Relaxed surfaces of ZrWGe4 (P6422)

Miller indices refer to the conventional cell with roughly a = 5.0 Å, c = 13.6 Å. A slab's termination, or an adsorbate's site, needn't be the most stable one. Unless it was free, the lattice is the bulk crystal's, which may come from another functional.

A (11-22) slab with H added as an adsorbate (48 Ge, 1 H, 12 W and 12 Zr atoms), relaxed in RPBE with the first 36 atoms held:
73
Lattice="8.7802 0 0 0 14.6867 0 0 0 23.0008" pbc="T T F"
Ge 8.001 1.7 6.185
Ge 3.639 9.06 6.231
Ge 0.714 8.968 6.276
Zr 6.585 9.046 6.295
Ge 4.937 1.597 6.395
Ge 1.74 6.398 6.457
Ge 6.044 13.89 6.54
Ge 7.072 6.434 6.61
Ge 2.84 13.677 6.615
Zr 0.087 13.855 6.628
W 2.204 1.711 6.764
Ge 3.713 3.944 6.838
Ge 0.727 3.844 6.93
Ge 8.229 11.198 6.876
W 4.391 6.566 6.976
Ge 5.13 11.154 7.022
Zr 6.565 3.824 7.122
W 2.228 11.114 7.31
Ge 8.115 8.15 8.48
Ge 0.611 0.828 8.694
Ge 3.691 0.815 8.732
Zr 2.195 8.205 8.653
W 6.565 0.837 8.752
Ge 5.086 8.281 8.757
W 8.775 5.539 8.877
Zr 4.45 12.916 8.929
Ge 7.367 12.891 8.895
Ge 2.9 5.588 8.98
Ge 5.848 5.624 9.077
Ge 1.447 12.986 9.074
Zr 2.17 2.983 9.351
Ge 5.043 3.068 9.415
Ge 0.67 10.402 9.41
Ge 8.021 3.021 9.503
W 6.607 10.338 9.45
Ge 3.632 10.378 9.505
Ge 3.63 7.286 10.999
Ge 8.025 14.62 10.997
Ge 0.65 7.26 11.097
Zr 6.568 7.32 11.097
Ge 5.063 14.594 11.09
W 2.222 14.659 11.054
Ge 1.46 4.695 11.426
Ge 5.831 11.999 11.434
Ge 7.288 4.729 11.527
W 4.399 4.775 11.643
Zr 0.05 12.076 11.574
Ge 2.971 12.108 11.599
Ge 0.697 2.034 11.742
W 2.175 9.477 11.719
Zr 6.588 2.108 11.842
Ge 4.977 9.448 11.827
Ge 8.046 9.494 11.797
Ge 3.734 2.16 12.026
W 6.622 13.88 13.186
Zr 2.165 6.497 13.388
W 0 3.747 13.524
Ge 0.743 13.843 13.474
Ge 8.083 6.389 13.634
Ge 5.13 6.508 13.556
Ge 3.842 13.803 13.608
Ge 2.688 3.883 13.887
W 6.588 8.639 13.862
Zr 4.473 11.143 13.88
Ge 7.219 11.322 13.913
Ge 6.119 3.913 14.029
Ge 1.653 11.083 13.957
Ge 0.548 8.73 14.121
Zr 2.194 1.268 14.207
Ge 5.113 1.332 14.233
Ge 8.03 1.25 14.262
Ge 3.555 8.63 14.318
H 6.88 8.314 15.559

A (11-22) slab with H added as an adsorbate (48 Ge, 1 H, 12 W and 12 Zr atoms), relaxed in RPBE with the first 36 atoms held:
73
Lattice="8.7802 0 0 0 14.6867 0 0 0 23.0008" pbc="T T F"
Ge 8.001 1.7 6.185
Ge 3.639 9.06 6.231
Ge 0.714 8.968 6.276
Zr 6.585 9.046 6.295
Ge 4.937 1.597 6.395
Ge 1.74 6.398 6.457
Ge 6.044 13.89 6.54
Ge 7.072 6.434 6.61
Ge 2.84 13.677 6.615
Zr 0.087 13.855 6.628
W 2.204 1.711 6.764
Ge 3.713 3.944 6.838
Ge 0.727 3.844 6.93
Ge 8.229 11.198 6.876
W 4.391 6.566 6.976
Ge 5.13 11.154 7.022
Zr 6.565 3.824 7.122
W 2.228 11.114 7.31
Ge 8.115 8.15 8.48
Ge 0.611 0.828 8.694
Ge 3.691 0.815 8.732
Zr 2.195 8.205 8.653
W 6.565 0.837 8.752
Ge 5.086 8.281 8.757
W 8.775 5.539 8.877
Zr 4.45 12.916 8.929
Ge 7.367 12.891 8.895
Ge 2.9 5.588 8.98
Ge 5.848 5.624 9.077
Ge 1.447 12.986 9.074
Zr 2.17 2.983 9.351
Ge 5.043 3.068 9.415
Ge 0.67 10.402 9.41
Ge 8.021 3.021 9.503
W 6.607 10.338 9.45
Ge 3.632 10.378 9.505
Ge 3.622 7.295 11.009
Ge 8.018 14.627 10.992
Ge 0.64 7.253 11.088
Ge 5.061 14.604 11.094
W 2.223 14.658 11.061
Zr 6.54 7.323 11.154
Ge 1.447 4.684 11.405
Ge 5.838 12.017 11.433
Ge 7.291 4.73 11.512
Zr 0.096 12.095 11.542
Ge 3.004 12.104 11.586
Ge 0.697 2.04 11.746
W 4.397 4.777 11.653
W 2.142 9.488 11.726
Ge 8.066 9.511 11.743
Ge 4.996 9.467 11.839
Zr 6.587 2.112 11.851
Ge 3.729 2.165 12.027
W 6.628 13.91 13.195
Zr 2.132 6.446 13.369
W -0.001 3.765 13.523
Ge 0.724 13.878 13.462
Ge 5.05 6.569 13.636
Ge 3.845 13.78 13.636
Ge 8.059 6.371 13.669
W 6.636 8.669 13.793
Ge 7.282 11.392 13.84
Ge 2.691 3.868 13.891
Zr 4.502 11.074 13.939
Ge 1.629 11.159 13.934
Ge 6.086 3.969 13.982
Ge 0.515 8.716 14.101
Zr 2.199 1.263 14.209
Ge 5.109 1.331 14.234
Ge 8.039 1.281 14.271
Ge 3.201 8.732 14.342
H 5.47 9.457 14.973

A (11-22) slab with N added as an adsorbate (48 Ge, 1 N, 12 W and 12 Zr atoms), relaxed in RPBE with the first 36 atoms held:
73
Lattice="8.7802 0 0 0 14.6867 0 0 0 23.0008" pbc="T T F"
Ge 8.001 1.7 6.185
Ge 3.639 9.06 6.231
Ge 0.714 8.968 6.276
Zr 6.585 9.046 6.295
Ge 4.937 1.597 6.395
Ge 1.74 6.398 6.457
Ge 6.044 13.89 6.54
Ge 7.072 6.434 6.61
Ge 2.84 13.677 6.615
Zr 0.087 13.855 6.628
W 2.204 1.711 6.764
Ge 3.713 3.944 6.838
Ge 0.727 3.844 6.93
Ge 8.229 11.198 6.876
W 4.391 6.566 6.976
Ge 5.13 11.154 7.022
Zr 6.565 3.824 7.122
W 2.228 11.114 7.31
Ge 8.115 8.15 8.48
Ge 0.611 0.828 8.694
Ge 3.691 0.815 8.732
Zr 2.195 8.205 8.653
W 6.565 0.837 8.752
Ge 5.086 8.281 8.757
W 8.775 5.539 8.877
Zr 4.45 12.916 8.929
Ge 7.367 12.891 8.895
Ge 2.9 5.588 8.98
Ge 5.848 5.624 9.077
Ge 1.447 12.986 9.074
Zr 2.17 2.983 9.351
Ge 5.043 3.068 9.415
Ge 0.67 10.402 9.41
Ge 8.021 3.021 9.503
W 6.607 10.338 9.45
Ge 3.632 10.378 9.505
Ge 3.624 7.298 10.996
Ge 8.026 14.628 10.981
W 2.217 14.667 11.045
Ge 0.636 7.293 11.106
Zr 6.552 7.302 11.1
Ge 5.064 14.59 11.083
Ge 1.438 4.707 11.389
Ge 7.303 4.73 11.51
Ge 5.876 12.008 11.505
Zr 0.078 12.08 11.549
W 4.386 4.77 11.632
Ge 2.993 12.116 11.609
Ge 0.699 2.056 11.737
W 2.157 9.507 11.746
Zr 6.584 2.107 11.84
Ge 5.004 9.468 11.834
Ge 8.02 9.515 11.81
Ge 3.722 2.148 12.005
W 6.637 13.991 13.207
Zr 2.141 6.447 13.365
Ge 0.769 13.908 13.404
W 0.013 3.787 13.518
Ge 5.063 6.547 13.568
Ge 3.847 13.795 13.618
Ge 8.047 6.384 13.711
W 6.579 8.691 13.829
Ge 2.704 3.865 13.856
Ge 6.098 3.945 13.971
Zr 4.507 11.099 13.953
Ge 0.57 8.686 14.128
Ge 1.544 11.13 14.054
Zr 2.206 1.283 14.222
Ge 5.099 1.354 14.241
Ge 8.073 1.311 14.253
Ge 3.372 8.671 14.252
Ge 7.502 11.79 14.32
N 6.337 10.302 14.837

A (11-22) slab with N added as an adsorbate (48 Ge, 1 N, 12 W and 12 Zr atoms), relaxed in RPBE with the first 36 atoms held:
73
Lattice="8.7802 0 0 0 14.6867 0 0 0 23.0008" pbc="T T F"
Ge 8.001 1.7 6.185
Ge 3.639 9.06 6.231
Ge 0.714 8.968 6.276
Zr 6.585 9.046 6.295
Ge 4.937 1.597 6.395
Ge 1.74 6.398 6.457
Ge 6.044 13.89 6.54
Ge 7.072 6.434 6.61
Ge 2.84 13.677 6.615
Zr 0.087 13.855 6.628
W 2.204 1.711 6.764
Ge 3.713 3.944 6.838
Ge 0.727 3.844 6.93
Ge 8.229 11.198 6.876
W 4.391 6.566 6.976
Ge 5.13 11.154 7.022
Zr 6.565 3.824 7.122
W 2.228 11.114 7.31
Ge 8.115 8.15 8.48
Ge 0.611 0.828 8.694
Ge 3.691 0.815 8.732
Zr 2.195 8.205 8.653
W 6.565 0.837 8.752
Ge 5.086 8.281 8.757
W 8.775 5.539 8.877
Zr 4.45 12.916 8.929
Ge 7.367 12.891 8.895
Ge 2.9 5.588 8.98
Ge 5.848 5.624 9.077
Ge 1.447 12.986 9.074
Zr 2.17 2.983 9.351
Ge 5.043 3.068 9.415
Ge 0.67 10.402 9.41
Ge 8.021 3.021 9.503
W 6.607 10.338 9.45
Ge 3.632 10.378 9.505
Ge 3.634 7.292 11.017
Ge 8.021 14.626 10.993
Ge 0.657 7.276 11.106
Zr 6.568 7.315 11.125
Ge 5.046 14.61 11.085
W 2.216 14.657 11.055
Ge 1.459 4.702 11.408
Ge 5.855 12.041 11.436
W 4.378 4.744 11.542
Ge 7.294 4.724 11.511
Zr 0.095 12.089 11.533
Ge 2.994 12.116 11.619
Ge 0.694 2.042 11.739
Zr 6.58 2.103 11.837
W 2.191 9.484 11.77
Ge 5.026 9.483 11.787
Ge 8.046 9.525 11.82
Ge 3.716 2.166 12.018
W 6.614 13.955 13.191
Zr 2.114 6.463 13.407
W 0.011 3.774 13.519
Ge 5.046 6.374 13.546
Ge 0.732 13.877 13.465
Ge 8.041 6.345 13.738
Ge 3.853 13.811 13.685
Ge 7.37 11.422 13.827
Ge 2.701 3.888 13.899
W 6.468 8.611 13.868
Zr 4.557 11.128 13.916
Ge 6.131 3.919 14.032
Ge 1.626 11.111 13.976
Ge 0.47 8.695 14.15
Zr 2.187 1.29 14.212
Ge 5.096 1.359 14.227
Ge 8.046 1.294 14.26
Ge 3.355 8.617 14.347
N 5.094 9.339 14.998

A (11-22) slab (48 Ge, 12 W and 12 Zr atoms), relaxed in RPBE with the first 36 atoms held:
72
Lattice="8.7802 0 0 0 14.6867 0 0 0 23.0008" pbc="T T F"
Ge 8.001 1.7 6.185
Ge 3.639 9.06 6.231
Ge 0.714 8.968 6.276
Zr 6.585 9.046 6.295
Ge 4.937 1.597 6.395
Ge 1.74 6.398 6.457
Ge 6.044 13.89 6.54
Ge 7.072 6.434 6.61
Ge 2.84 13.677 6.615
Zr 0.087 13.855 6.628
W 2.204 1.711 6.764
Ge 3.713 3.944 6.838
Ge 0.727 3.844 6.93
Ge 8.229 11.198 6.876
W 4.391 6.566 6.976
Ge 5.13 11.154 7.022
Zr 6.565 3.824 7.122
W 2.228 11.114 7.31
Ge 8.115 8.15 8.48
Ge 0.611 0.828 8.694
Ge 3.691 0.815 8.732
Zr 2.195 8.205 8.653
W 6.565 0.837 8.752
Ge 5.086 8.281 8.757
W 8.775 5.539 8.877
Zr 4.45 12.916 8.929
Ge 7.367 12.891 8.895
Ge 2.9 5.588 8.98
Ge 5.848 5.624 9.077
Ge 1.447 12.986 9.074
Zr 2.17 2.983 9.351
Ge 5.043 3.068 9.415
Ge 0.67 10.402 9.41
Ge 8.021 3.021 9.503
W 6.607 10.338 9.45
Ge 3.632 10.378 9.505
Ge 3.632 7.288 10.998
Ge 8.023 14.621 10.998
Ge 0.653 7.248 11.084
Ge 5.062 14.599 11.09
W 2.217 14.659 11.051
Zr 6.562 7.327 11.151
Ge 1.454 4.693 11.42
Ge 5.84 12.015 11.427
Ge 7.287 4.723 11.522
W 4.38 4.768 11.611
Zr 0.069 12.085 11.572
Ge 2.983 12.11 11.61
Ge 0.698 2.032 11.742
W 2.173 9.472 11.747
Zr 6.586 2.109 11.848
Ge 4.998 9.48 11.807
Ge 8.078 9.501 11.766
Ge 3.727 2.162 12.022
W 6.616 13.886 13.191
Zr 2.173 6.488 13.376
W 0.003 3.747 13.523
Ge 0.743 13.845 13.477
Ge 5.121 6.453 13.574
Ge 3.845 13.802 13.634
Ge 8.102 6.367 13.669
W 6.593 8.6 13.735
Ge 2.685 3.879 13.883
Zr 4.483 11.143 13.876
Ge 7.232 11.315 13.882
Ge 1.658 11.107 13.956
Ge 6.136 3.919 14.056
Ge 0.551 8.714 14.1
Zr 2.195 1.268 14.207
Ge 5.108 1.343 14.227
Ge 8.032 1.256 14.268
Ge 3.627 8.602 14.308

A (10-12) slab (36 Ge, 9 W and 9 Zr atoms), relaxed in RPBE:
54
Lattice="5.0693 0 0 0 16.343 0 0 0 26.1452" pbc="T T F"
Ge 3.612 6.789 7.693
Ge 1.449 15.785 7.68
Ge 0.079 4.715 8.001
Ge 2.348 12.757 8.072
Ge 3.244 1.357 8.427
Ge 1.097 9.717 8.687
Zr 4.011 15.087 8.684
W 1.243 7.079 8.975
Zr 2.52 3.888 9.227
W 0.15 12.063 9.655
Zr 3.778 8.894 9.878
Ge 1.425 14.346 9.932
W 1.272 0.707 10.191
Ge 3.915 6.139 10.15
Ge 5.048 3.018 10.329
Ge 2.622 11.292 10.471
Ge 3.809 0.043 11.087
Ge 1.265 5.342 11.184
Ge 3.782 13.66 11.24
Ge 1.269 8.157 11.286
Ge 0.016 10.412 11.824
Ge 2.552 2.327 11.855
W 3.864 4.606 12.43
Zr 1.284 12.782 12.419
Ge 3.87 7.408 12.46
Ge 1.294 15.529 12.473
Zr 0.007 1.517 13.073
W 2.528 9.688 13.073
Ge 1.294 3.847 13.672
Zr 1.284 6.595 13.726
Ge 3.87 11.968 13.686
W 3.864 14.771 13.715
Ge 2.552 0.706 14.29
Ge 0.016 8.964 14.322
Ge 3.782 5.717 14.905
Ge 1.269 11.219 14.86
Ge 1.265 14.034 14.961
Ge 3.809 2.99 15.058
Ge 2.622 8.085 15.674
Ge 5.048 0.015 15.816
W 1.272 2.326 15.954
Ge 3.915 13.237 15.995
Ge 1.425 5.03 16.213
Zr 3.778 10.482 16.267
W 0.15 7.313 16.491
Zr 2.52 15.489 16.918
W 1.243 12.298 17.17
Zr 4.011 4.289 17.461
Ge 1.097 9.659 17.459
Ge 3.244 1.676 17.718
Ge 2.348 6.619 18.074
Ge 0.079 14.661 18.144
Ge 1.449 3.592 18.465
Ge 3.612 12.588 18.452

A (10-12) slab with H added as an adsorbate (72 Ge, 1 H, 18 W and 18 Zr atoms), relaxed in RPBE with the first 56 atoms held:
109
Lattice="10.1385 0 0 0 16.343 0 0 0 26.1452" pbc="T T F"
Ge 3.612 6.789 6.443
Ge 8.681 6.789 6.443
Ge 1.449 15.785 6.43
Ge 6.518 15.785 6.43
Ge 0.079 4.715 6.751
Ge 5.148 4.715 6.751
Ge 2.348 12.757 6.822
Ge 7.418 12.757 6.822
Ge 3.244 1.357 7.177
Ge 8.313 1.357 7.177
Ge 1.097 9.717 7.437
Ge 6.166 9.717 7.437
Zr 4.011 15.087 7.434
Zr 9.08 15.087 7.434
W 1.243 7.079 7.725
W 6.312 7.079 7.725
Zr 2.52 3.888 7.977
Zr 7.589 3.888 7.977
W 0.15 12.063 8.405
W 5.219 12.063 8.405
Zr 3.778 8.894 8.628
Zr 8.847 8.894 8.628
Ge 1.425 14.346 8.682
Ge 6.494 14.346 8.682
W 1.272 0.707 8.941
W 6.342 0.707 8.941
Ge 3.915 6.139 8.9
Ge 8.984 6.139 8.9
Ge 5.048 3.018 9.079
Ge 10.117 3.018 9.079
Ge 2.622 11.292 9.221
Ge 7.691 11.292 9.221
Ge 3.809 0.043 9.837
Ge 8.879 0.043 9.837
Ge 1.265 5.342 9.934
Ge 6.334 5.342 9.934
Ge 1.269 8.157 10.036
Ge 6.338 8.157 10.036
Ge 3.782 13.66 9.99
Ge 8.851 13.66 9.99
Ge 2.552 2.327 10.605
Ge 7.622 2.327 10.605
Ge 0.016 10.412 10.574
Ge 5.086 10.412 10.574
W 3.864 4.606 11.18
W 8.933 4.606 11.18
Ge 3.87 7.408 11.21
Ge 8.939 7.408 11.21
Zr 1.284 12.782 11.169
Zr 6.353 12.782 11.169
Ge 1.294 15.529 11.223
Ge 6.364 15.529 11.223
Zr 0.007 1.517 11.823
Zr 5.076 1.517 11.823
W 2.528 9.688 11.823
W 7.597 9.688 11.823
Ge 1.291 3.844 12.43
Ge 6.356 3.845 12.403
Ge 3.87 11.97 12.433
Ge 8.938 11.97 12.434
Zr 1.285 6.587 12.461
Zr 6.359 6.6 12.482
W 3.864 14.771 12.467
W 8.936 14.772 12.465
Ge 2.551 0.712 13.04
Ge 7.627 0.695 13.036
Ge 5.099 8.959 13.08
Ge 10.116 8.956 13.067
Ge 3.772 5.691 13.641
Ge 1.256 11.208 13.604
Ge 6.342 11.211 13.612
Ge 8.872 5.732 13.66
Ge 1.275 14.014 13.706
Ge 6.346 14.034 13.713
Ge 3.815 2.974 13.816
Ge 8.875 3.012 13.812
Ge 2.612 8.124 14.36
Ge 7.658 8.058 14.517
Ge 10.122 16.334 14.541
Ge 5.054 0.005 14.567
W 1.249 2.311 14.716
W 6.355 2.319 14.69
Ge 3.928 13.236 14.739
Ge 8.985 13.236 14.748
Ge 6.516 5.026 14.896
Ge 1.46 5.013 14.977
Zr 3.773 10.498 15.006
Zr 8.836 10.472 15.016
W 0.201 7.292 15.25
W 5.096 7.284 15.286
Zr 2.523 15.474 15.668
Zr 7.601 15.498 15.671
W 1.246 12.295 15.916
W 6.311 12.272 15.926
Zr 4.042 4.284 16.216
Zr 9.053 4.437 16.211
Ge 6.134 9.628 16.218
Ge 1.107 9.654 16.206
Ge 8.492 1.683 16.407
Ge 3.199 1.668 16.502
H 9.523 6.485 16.666
Ge 2.559 6.747 16.703
Ge 5.158 14.646 16.892
Ge 0.074 14.663 16.887
Ge 6.53 3.36 17.182
Ge 1.434 3.568 17.209
Ge 6.609 6.134 17.22
Ge 3.602 12.585 17.198
Ge 8.692 12.571 17.202

A (10-12) slab with H added as an adsorbate (72 Ge, 1 H, 18 W and 18 Zr atoms), relaxed in RPBE with the first 56 atoms held:
109
Lattice="10.1385 0 0 0 16.343 0 0 0 26.1452" pbc="T T F"
Ge 3.612 6.789 6.443
Ge 8.681 6.789 6.443
Ge 1.449 15.785 6.43
Ge 6.518 15.785 6.43
Ge 0.079 4.715 6.751
Ge 5.148 4.715 6.751
Ge 2.348 12.757 6.822
Ge 7.418 12.757 6.822
Ge 3.244 1.357 7.177
Ge 8.313 1.357 7.177
Ge 1.097 9.717 7.437
Ge 6.166 9.717 7.437
Zr 4.011 15.087 7.434
Zr 9.08 15.087 7.434
W 1.243 7.079 7.725
W 6.312 7.079 7.725
Zr 2.52 3.888 7.977
Zr 7.589 3.888 7.977
W 0.15 12.063 8.405
W 5.219 12.063 8.405
Zr 3.778 8.894 8.628
Zr 8.847 8.894 8.628
Ge 1.425 14.346 8.682
Ge 6.494 14.346 8.682
W 1.272 0.707 8.941
W 6.342 0.707 8.941
Ge 3.915 6.139 8.9
Ge 8.984 6.139 8.9
Ge 5.048 3.018 9.079
Ge 10.117 3.018 9.079
Ge 2.622 11.292 9.221
Ge 7.691 11.292 9.221
Ge 3.809 0.043 9.837
Ge 8.879 0.043 9.837
Ge 1.265 5.342 9.934
Ge 6.334 5.342 9.934
Ge 1.269 8.157 10.036
Ge 6.338 8.157 10.036
Ge 3.782 13.66 9.99
Ge 8.851 13.66 9.99
Ge 2.552 2.327 10.605
Ge 7.622 2.327 10.605
Ge 0.016 10.412 10.574
Ge 5.086 10.412 10.574
W 3.864 4.606 11.18
W 8.933 4.606 11.18
Ge 3.87 7.408 11.21
Ge 8.939 7.408 11.21
Zr 1.284 12.782 11.169
Zr 6.353 12.782 11.169
Ge 1.294 15.529 11.223
Ge 6.364 15.529 11.223
Zr 0.007 1.517 11.823
Zr 5.076 1.517 11.823
W 2.528 9.688 11.823
W 7.597 9.688 11.823
Ge 1.292 3.85 12.44
Ge 6.364 3.847 12.429
Ge 3.867 11.962 12.427
Ge 8.931 11.967 12.441
Zr 1.274 6.586 12.469
Zr 6.354 6.588 12.471
W 3.864 14.778 12.464
W 8.949 14.764 12.482
Ge 2.551 0.719 13.033
Ge 7.622 0.708 13.038
Ge 0.01 8.975 13.077
Ge 5.093 8.963 13.071
Ge 1.26 11.239 13.625
Ge 6.335 11.221 13.607
Ge 3.779 5.714 13.65
Ge 8.853 5.708 13.656
Ge 6.343 14.015 13.716
Ge 1.27 14.097 13.675
Ge 3.813 2.998 13.802
Ge 8.885 2.991 13.807
Ge 2.614 8.118 14.329
Ge 7.688 8.103 14.4
Ge 5.048 0.018 14.557
Ge 10.112 0.04 14.588
W 1.282 2.336 14.713
W 6.341 2.332 14.714
Ge 3.877 13.243 14.711
Ge 9.055 13.24 14.746
Ge 1.439 5.068 15.03
Ge 6.499 5.05 14.988
Zr 3.793 10.486 15.022
Zr 8.834 10.497 15.034
W 0.134 7.316 15.225
W 5.195 7.31 15.243
Zr 2.517 15.495 15.67
Zr 7.597 15.48 15.671
W 6.255 12.298 15.919
W 1.307 12.291 16.015
Zr 4.022 4.28 16.212
Zr 9.092 4.262 16.216
Ge 1.141 9.618 16.169
Ge 6.203 9.637 16.196
Ge 3.278 1.668 16.45
Ge 8.305 1.664 16.47
Ge 2.569 6.807 16.718
Ge 7.545 6.701 16.77
Ge 0.083 14.67 16.926
Ge 5.147 14.761 16.882
Ge 1.469 3.579 17.222
Ge 6.531 3.614 17.23
Ge 3.735 12.597 17.162
Ge 8.556 12.714 17.192
H 1.091 11.744 17.651

A (10-12) slab with N added as an adsorbate (72 Ge, 1 N, 18 W and 18 Zr atoms), relaxed in RPBE with the first 56 atoms held:
109
Lattice="10.1385 0 0 0 16.343 0 0 0 26.1452" pbc="T T F"
Ge 3.612 6.789 6.443
Ge 8.681 6.789 6.443
Ge 1.449 15.785 6.43
Ge 6.518 15.785 6.43
Ge 0.079 4.715 6.751
Ge 5.148 4.715 6.751
Ge 2.348 12.757 6.822
Ge 7.418 12.757 6.822
Ge 3.244 1.357 7.177
Ge 8.313 1.357 7.177
Ge 1.097 9.717 7.437
Ge 6.166 9.717 7.437
Zr 4.011 15.087 7.434
Zr 9.08 15.087 7.434
W 1.243 7.079 7.725
W 6.312 7.079 7.725
Zr 2.52 3.888 7.977
Zr 7.589 3.888 7.977
W 0.15 12.063 8.405
W 5.219 12.063 8.405
Zr 3.778 8.894 8.628
Zr 8.847 8.894 8.628
Ge 1.425 14.346 8.682
Ge 6.494 14.346 8.682
W 1.272 0.707 8.941
W 6.342 0.707 8.941
Ge 3.915 6.139 8.9
Ge 8.984 6.139 8.9
Ge 5.048 3.018 9.079
Ge 10.117 3.018 9.079
Ge 2.622 11.292 9.221
Ge 7.691 11.292 9.221
Ge 3.809 0.043 9.837
Ge 8.879 0.043 9.837
Ge 1.265 5.342 9.934
Ge 6.334 5.342 9.934
Ge 1.269 8.157 10.036
Ge 6.338 8.157 10.036
Ge 3.782 13.66 9.99
Ge 8.851 13.66 9.99
Ge 2.552 2.327 10.605
Ge 7.622 2.327 10.605
Ge 0.016 10.412 10.574
Ge 5.086 10.412 10.574
W 3.864 4.606 11.18
W 8.933 4.606 11.18
Ge 3.87 7.408 11.21
Ge 8.939 7.408 11.21
Zr 1.284 12.782 11.169
Zr 6.353 12.782 11.169
Ge 1.294 15.529 11.223
Ge 6.364 15.529 11.223
Zr 0.007 1.517 11.823
Zr 5.076 1.517 11.823
W 2.528 9.688 11.823
W 7.597 9.688 11.823
Ge 6.367 3.842 12.434
Zr 1.294 6.578 12.442
Ge 3.871 11.968 12.429
Ge 8.942 11.966 12.435
Ge 1.276 3.847 12.46
Zr 6.362 6.593 12.474
W 3.868 14.771 12.473
W 8.932 14.771 12.464
Ge 2.551 0.699 13.028
Ge 7.62 0.713 13.036
Ge 0.005 8.949 13.059
Ge 5.065 8.965 13.071
Ge 3.778 5.701 13.641
Ge 8.871 5.672 13.631
Ge 1.263 11.215 13.614
Ge 6.339 11.212 13.617
Ge 1.274 14.024 13.7
Ge 6.352 14.019 13.705
Ge 3.797 2.989 13.796
Ge 8.895 2.952 13.871
Ge 2.602 8.131 14.326
Ge 7.631 8.171 14.356
Ge 5.059 16.336 14.535
Ge 10.112 0 14.564
W 1.29 2.296 14.705
W 6.313 2.322 14.727
Ge 3.922 13.227 14.74
Ge 8.987 13.251 14.748
Ge 1.482 5.088 15.045
Ge 6.457 5.059 14.976
Zr 3.783 10.49 15.016
Zr 8.884 10.495 15.012
W 5.122 7.328 15.255
W 0.029 7.283 15.364
Zr 2.52 15.466 15.664
Zr 7.586 15.479 15.677
W 1.238 12.305 15.923
W 6.322 12.286 15.93
Zr 3.988 4.277 16.214
Ge 1.187 9.61 16.217
Ge 6.185 9.624 16.215
Zr 9.057 4.421 16.256
Ge 3.367 1.615 16.42
Ge 8.306 1.674 16.499
N 8.97 6.562 16.64
Ge 2.751 6.937 16.721
Ge 5.153 14.647 16.89
Ge 0.072 14.666 16.897
Ge 1.436 3.405 17.142
Ge 3.611 12.579 17.2
Ge 8.704 12.555 17.196
Ge 6.525 3.529 17.252
Ge 7.035 6.434 17.29

A (10-12) slab with N added as an adsorbate (72 Ge, 1 N, 18 W and 18 Zr atoms), relaxed in RPBE with the first 56 atoms held:
109
Lattice="10.1385 0 0 0 16.343 0 0 0 26.1452" pbc="T T F"
Ge 3.612 6.789 6.443
Ge 8.681 6.789 6.443
Ge 1.449 15.785 6.43
Ge 6.518 15.785 6.43
Ge 0.079 4.715 6.751
Ge 5.148 4.715 6.751
Ge 2.348 12.757 6.822
Ge 7.418 12.757 6.822
Ge 3.244 1.357 7.177
Ge 8.313 1.357 7.177
Ge 1.097 9.717 7.437
Ge 6.166 9.717 7.437
Zr 4.011 15.087 7.434
Zr 9.08 15.087 7.434
W 1.243 7.079 7.725
W 6.312 7.079 7.725
Zr 2.52 3.888 7.977
Zr 7.589 3.888 7.977
W 0.15 12.063 8.405
W 5.219 12.063 8.405
Zr 3.778 8.894 8.628
Zr 8.847 8.894 8.628
Ge 1.425 14.346 8.682
Ge 6.494 14.346 8.682
W 1.272 0.707 8.941
W 6.342 0.707 8.941
Ge 3.915 6.139 8.9
Ge 8.984 6.139 8.9
Ge 5.048 3.018 9.079
Ge 10.117 3.018 9.079
Ge 2.622 11.292 9.221
Ge 7.691 11.292 9.221
Ge 3.809 0.043 9.837
Ge 8.879 0.043 9.837
Ge 1.265 5.342 9.934
Ge 6.334 5.342 9.934
Ge 1.269 8.157 10.036
Ge 6.338 8.157 10.036
Ge 3.782 13.66 9.99
Ge 8.851 13.66 9.99
Ge 2.552 2.327 10.605
Ge 7.622 2.327 10.605
Ge 0.016 10.412 10.574
Ge 5.086 10.412 10.574
W 3.864 4.606 11.18
W 8.933 4.606 11.18
Ge 3.87 7.408 11.21
Ge 8.939 7.408 11.21
Zr 1.284 12.782 11.169
Zr 6.353 12.782 11.169
Ge 1.294 15.529 11.223
Ge 6.364 15.529 11.223
Zr 0.007 1.517 11.823
Zr 5.076 1.517 11.823
W 2.528 9.688 11.823
W 7.597 9.688 11.823
Ge 1.296 3.849 12.448
Ge 6.367 3.844 12.446
Ge 8.933 11.962 12.446
Zr 1.277 6.589 12.471
Zr 6.331 6.573 12.463
Ge 3.892 11.966 12.475
W 3.881 14.767 12.468
W 8.926 14.771 12.471
Ge 2.554 0.717 13.026
Ge 7.621 0.712 13.034
Ge 0.017 8.984 13.075
Ge 5.07 8.967 13.115
Ge 3.768 5.683 13.634
Ge 1.285 11.216 13.607
Ge 8.874 5.689 13.663
Ge 6.331 11.228 13.671
Ge 1.279 14.058 13.698
Ge 6.337 14.065 13.68
Ge 3.82 2.987 13.81
Ge 8.881 2.973 13.809
Ge 7.707 8.103 14.26
Ge 2.63 8.156 14.343
Ge 5.057 0.021 14.563
Ge 10.103 0.018 14.558
W 1.272 2.326 14.715
W 6.351 2.337 14.717
Ge 9.047 13.244 14.72
Ge 3.825 13.288 14.807
Ge 1.443 5.084 15.046
Ge 6.529 5.076 15.049
Zr 8.853 10.483 15.08
W 0.145 7.332 15.224
W 5.149 7.254 15.226
Zr 3.879 10.544 15.223
Zr 7.583 15.46 15.677
Zr 2.501 15.562 15.66
W 1.266 12.329 15.869
W 6.254 12.351 15.975
Zr 9.094 4.237 16.224
Zr 4.035 4.284 16.203
Ge 1.176 9.655 16.217
Ge 6.539 9.163 16.389
Ge 8.321 1.629 16.455
Ge 3.251 1.697 16.48
Ge 7.879 6.782 16.725
Ge 2.629 6.888 16.707
Ge 5.065 14.716 16.841
N 4.91 11.428 16.931
Ge 0.14 14.702 16.925
Ge 6.52 3.545 17.227
Ge 1.475 3.602 17.223
Ge 8.702 12.67 17.164
Ge 3.319 12.664 17.517
